Relaxed structures: P63/mmc C(0001) on I4/mmm Ba4Sb2O(001)

15 cells of C(0001) on 3 of Ba4Sb2O(001), with [11-20] along [1-10]; the film is strained by +4.8% and +0.8% in the plane and +0.5% along its normal. The learned potential PET-MAD placed the film on the substrate, for up to three pairs of terminations. DFT then relaxed up to 6 Å on each side of the interface, with the rest of the substrate held and the rest of the film rigid, and the same atoms of each slab alone.

The interface (Ba36C120O9Sb18), relaxed in r2SCAN+rVV10:
183
Lattice="5.2513 5.2513 0 -10.5025 5.2513 0 0 0 51.84" pbc="T T F"
Ba 0 0.003 6.657
Ba -5.252 5.254 6.657
Ba 0 5.254 6.657
Sb -2.625 2.626 7.223
Sb 2.627 2.626 7.223
Sb -2.625 7.878 7.223
O -10.497 5.254 9.292
O -5.246 5.254 9.292
O 0.005 5.254 9.292
Ba -5.248 2.629 9.643
Ba 0.003 2.629 9.643
Ba -7.879 5.251 9.641
Ba -2.628 5.251 9.641
Ba 2.623 5.251 9.641
Ba -5.248 7.88 9.643
Sb -2.626 2.626 12.278
Sb 2.626 2.626 12.278
Sb -2.626 7.877 12.278
Ba 0 0 12.877
Ba -5.251 5.251 12.877
Ba 0 5.251 12.877
Ba -2.626 2.626 15.777
Ba 2.626 2.626 15.777
Ba -2.626 7.877 15.777
Sb 0 0 16.377
Sb -5.251 5.251 16.377
Sb 0 5.251 16.377
Ba -5.251 2.626 18.885
O -2.626 2.626 18.885
Ba 0 2.626 18.885
O 2.626 2.626 18.885
Ba -7.877 5.251 18.885
Ba -2.626 5.251 18.885
Ba 2.626 5.251 18.885
Ba -5.251 7.877 18.885
O -2.626 7.877 18.885
Sb 0 0 21.393
Sb -5.251 5.251 21.393
Sb 0 5.251 21.393
Ba -2.626 2.626 21.993
Ba 2.626 2.626 21.993
Ba -2.626 7.877 21.993
Ba 0 0 24.892
Ba -5.251 5.251 24.892
Ba 0 5.251 24.892
Sb -2.626 2.626 25.492
Sb 2.626 2.626 25.492
Sb -2.626 7.877 25.492
O -5.254 5.253 27.706
O -5.251 10.501 27.74
O -0.001 5.252 27.777
Ba -5.253 2.631 27.963
Ba -0.003 2.626 27.966
Ba 2.629 5.25 27.958
Ba -7.878 5.252 27.95
Ba -2.632 5.253 27.984
Ba -5.25 7.872 27.959
Sb -2.626 2.622 30.457
Sb -7.872 7.87 30.465
Sb -2.636 7.888 30.459
Ba 0.051 5.267 31.216
Ba -5.238 10.489 31.223
Ba -5.331 5.253 31.284
C -1.526 1.067 34.291
C 1.277 1.768 34.291
C -1.18 2.465 34.292
C 0.222 2.812 34.289
C -3.623 3.162 34.288
C -2.226 3.517 34.292
C 3.022 3.514 34.29
C -6.076 3.862 34.278
C -4.671 4.214 34.295
C 0.575 4.21 34.288
C -8.528 4.563 34.282
C 1.977 4.567 34.291
C -7.126 4.915 34.27
C -1.879 4.916 34.295
C -0.475 5.264 34.304
C 4.774 5.266 34.302
C -9.573 5.619 34.297
C -4.327 5.617 34.29
C -2.925 5.968 34.294
C 2.324 5.965 34.287
C -6.78 6.315 34.276
C -5.377 6.671 34.279
C -0.127 6.667 34.289
C 1.277 7.017 34.285
C -7.825 7.37 34.286
C -2.576 7.364 34.293
C -1.177 7.717 34.285
C -5.025 8.069 34.284
C -3.623 8.416 34.291
C -6.078 9.116 34.289
C -1.702 1.226 37.625
C -0.299 1.575 37.622
C -2.749 2.274 37.622
C -5.199 2.976 37.618
C 0.049 2.978 37.623
C 1.453 3.326 37.622
C -2.403 3.677 37.625
C -0.999 4.025 37.622
C -4.852 4.378 37.619
C -3.448 4.726 37.621
C 1.799 4.728 37.621
C -7.302 5.079 37.621
C 3.202 5.075 37.623
C -5.898 5.427 37.623
C -0.651 5.428 37.622
C -9.754 5.779 37.619
C 0.753 5.775 37.625
C -8.35 6.127 37.622
C -3.101 6.128 37.618
C -1.697 6.476 37.619
C -5.552 6.83 37.623
C -4.148 7.176 37.621
C 1.098 7.178 37.622
C -8.003 7.53 37.624
C -6.599 7.877 37.617
C -1.352 7.879 37.622
C -3.802 8.579 37.622
C -2.398 8.927 37.62
C -6.252 9.28 37.621
C -4.849 9.628 37.622
C -1.746 1.258 40.979
C 1.053 1.96 40.979
C -1.398 2.66 40.979
C 0.004 3.009 40.979
C -3.849 3.36 40.979
C -2.447 3.709 40.979
C 2.803 3.71 40.979
C -6.299 4.061 40.979
C -4.897 4.409 40.979
C 0.353 4.411 40.979
C -8.75 4.761 40.979
C 1.754 4.759 40.979
C -7.348 5.109 40.979
C -2.098 5.111 40.979
C -0.696 5.459 40.979
C 4.554 5.461 40.979
C -9.798 5.809 40.979
C -4.549 5.811 40.979
C -3.147 6.159 40.979
C 2.103 6.161 40.979
C -6.999 6.511 40.979
C -5.597 6.859 40.979
C -0.348 6.861 40.979
C 1.054 7.21 40.979
C -8.048 7.56 40.979
C -2.798 7.561 40.979
C -1.396 7.91 40.979
C -5.249 8.261 40.979
C -3.847 8.61 40.979
C -6.297 9.31 40.979
C -1.726 1.19 44.562
C -0.324 1.538 44.562
C -2.775 2.239 44.562
C -5.225 2.939 44.562
C 0.024 2.941 44.562
C 1.427 3.289 44.562
C -2.426 3.641 44.562
C -1.024 3.989 44.562
C -4.877 4.341 44.562
C -3.475 4.689 44.562
C 1.775 4.691 44.562
C -7.327 5.041 44.562
C 3.177 5.039 44.562
C -5.925 5.389 44.562
C -0.676 5.391 44.562
C -9.778 5.741 44.562
C 0.726 5.739 44.562
C -8.376 6.09 44.562
C -3.126 6.091 44.562
C -1.724 6.44 44.562
C -5.577 6.791 44.562
C -4.175 7.14 44.562
C 1.075 7.142 44.562
C -8.027 7.492 44.562
C -6.625 7.84 44.562
C -1.376 7.842 44.562
C -3.826 8.542 44.562
C -2.424 8.89 44.562
C -6.277 9.242 44.562
C -4.875 9.59 44.562
